Relaxed structures from a DFT study of gaseous SiF4(thf); name: tetrafluoro(tetrahydrofuran)silicon

They can include metastable forms and fragments. An ion may have rearranged or come apart. Learned potentials proposed many of the starting structures.

The neutral form of SiF4(thf) (4 C, 4 F, 8 H, 1 O and 1 Si atoms, singlet), relaxed in ωB97X-D3(BJ):
18
pbc="F F F"
Si -2.295 -1.089 -0.524
F -1.4 -2.291 -1.038
F -2.465 0.173 -1.464
F -3.747 -1.738 -0.65
F -2.243 -0.798 1.035
C 1.97 0.063 0.311
C 1.348 1.465 0.104
C -0.158 1.196 0.012
O -0.256 -0.181 -0.396
C 0.766 -0.881 0.335
H 2.551 -0.01 1.242
H 2.644 -0.19 -0.52
H 1.576 2.156 0.928
H 1.717 1.922 -0.825
H -0.656 1.31 0.991
H -0.685 1.8 -0.735
H 0.405 -1.062 1.362
H 0.929 -1.843 -0.166

The cation of SiF4(thf) (4 C, 4 F, 8 H, 1 O and 1 Si atoms, charge +1, doublet), relaxed in ωB97X-D3(BJ):
18
pbc="F F F"
Si -2.614 -1.454 -1.048
F -1.241 -1.761 -0.319
F -2.654 0.118 -1.175
F -2.614 -2.115 -2.457
F -3.795 -1.954 -0.164
C 1.709 -0.089 -0.138
C 1.323 1.395 -0.225
C 0.002 1.432 0.525
O 0.034 0.365 1.462
C 1.142 -0.497 1.211
H 2.793 -0.257 -0.192
H 1.229 -0.682 -0.932
H 2.059 2.037 0.285
H 1.216 1.755 -1.257
H -0.291 2.336 1.089
H -0.888 1.177 -0.105
H 1.816 -0.28 2.076
H 0.774 -1.527 1.362

The anion of SiF4(thf) (4 C, 4 F, 8 H, 1 O and 1 Si atoms, charge -1, doublet), relaxed in ωB97X-D3(BJ):
18
pbc="F F F"
Si -1.22 -1.19 -2.517
F -0.091 -2.168 -1.829
F -0.406 0.206 -2.81
F -1.831 -0.657 -1.027
F -1.007 -1.803 -4.07
C 1.219 0.351 0.254
C 0.53 -0.615 1.246
C -0.55 0.259 1.909
O -0.152 1.612 1.692
C 0.373 1.624 0.362
H 2.258 0.553 0.562
H 1.227 -0.043 -0.771
H 0.082 -1.47 0.72
H 1.247 -0.998 1.991
H -0.644 0.109 2.996
H -1.529 0.076 1.43
H -0.45 1.596 -0.374
H 0.944 2.557 0.236

The neutral form of SiF3(thf) (4 C, 3 F, 8 H, 1 O and 1 Si atoms, doublet), relaxed in ωB97X-D3(BJ):
17
pbc="F F F"
Si -1.887 -1.626 -0.07
F -3.096 -2.554 -0.586
F -1.862 -0.432 -1.146
F -2.466 -1.008 1.289
C 1.125 0.608 -0.975
C 0.391 1.496 0.058
C 0.145 0.56 1.245
O 0.131 -0.766 0.682
C 1.163 -0.779 -0.318
H 2.141 0.967 -1.193
H 0.568 0.574 -1.921
H -0.564 1.853 -0.351
H 0.981 2.374 0.358
H -0.811 0.711 1.761
H 0.966 0.606 1.982
H 0.949 -1.613 -1.002
H 2.126 -0.97 0.186

The cation of SiF3(thf) (4 C, 3 F, 8 H, 1 O and 1 Si atoms, charge +1, singlet), relaxed in ωB97X-D3(BJ):
17
pbc="F F F"
Si 1.946 -1.312 -0.125
F 2.912 -0.632 -1.132
F 2.467 -1.222 1.337
F 1.506 -2.748 -0.518
C -1.729 0.294 -0.089
C -0.836 1.459 0.355
C 0.522 1.122 -0.224
O 0.519 -0.394 -0.2
C -0.862 -0.929 0.123
H -2.009 0.388 -1.149
H -2.651 0.222 0.504
H -0.783 1.522 1.452
H -1.189 2.428 -0.026
H 0.648 1.39 -1.281
H 1.386 1.445 0.372
H -1.03 -1.765 -0.565
H -0.817 -1.27 1.166

The anion of SiF3(thf) (4 C, 3 F, 8 H, 1 O and 1 Si atoms, charge -1, singlet), relaxed in ωB97X-D3(BJ):
17
pbc="F F F"
Si -2.78 -1.839 -0.178
F -2.12 -1.663 -1.711
F -1.315 -1.876 0.645
F -3.085 -0.21 0.082
C 0.299 0.674 -0.91
C 0.024 1.176 0.527
C 1.043 0.403 1.378
O 2.089 0.019 0.485
C 1.412 -0.364 -0.714
H 0.646 1.498 -1.555
H -0.593 0.221 -1.365
H -1.008 0.957 0.835
H 0.191 2.263 0.605
H 0.572 -0.498 1.809
H 1.498 0.998 2.187
H 0.973 -1.371 -0.594
H 2.156 -0.386 -1.526
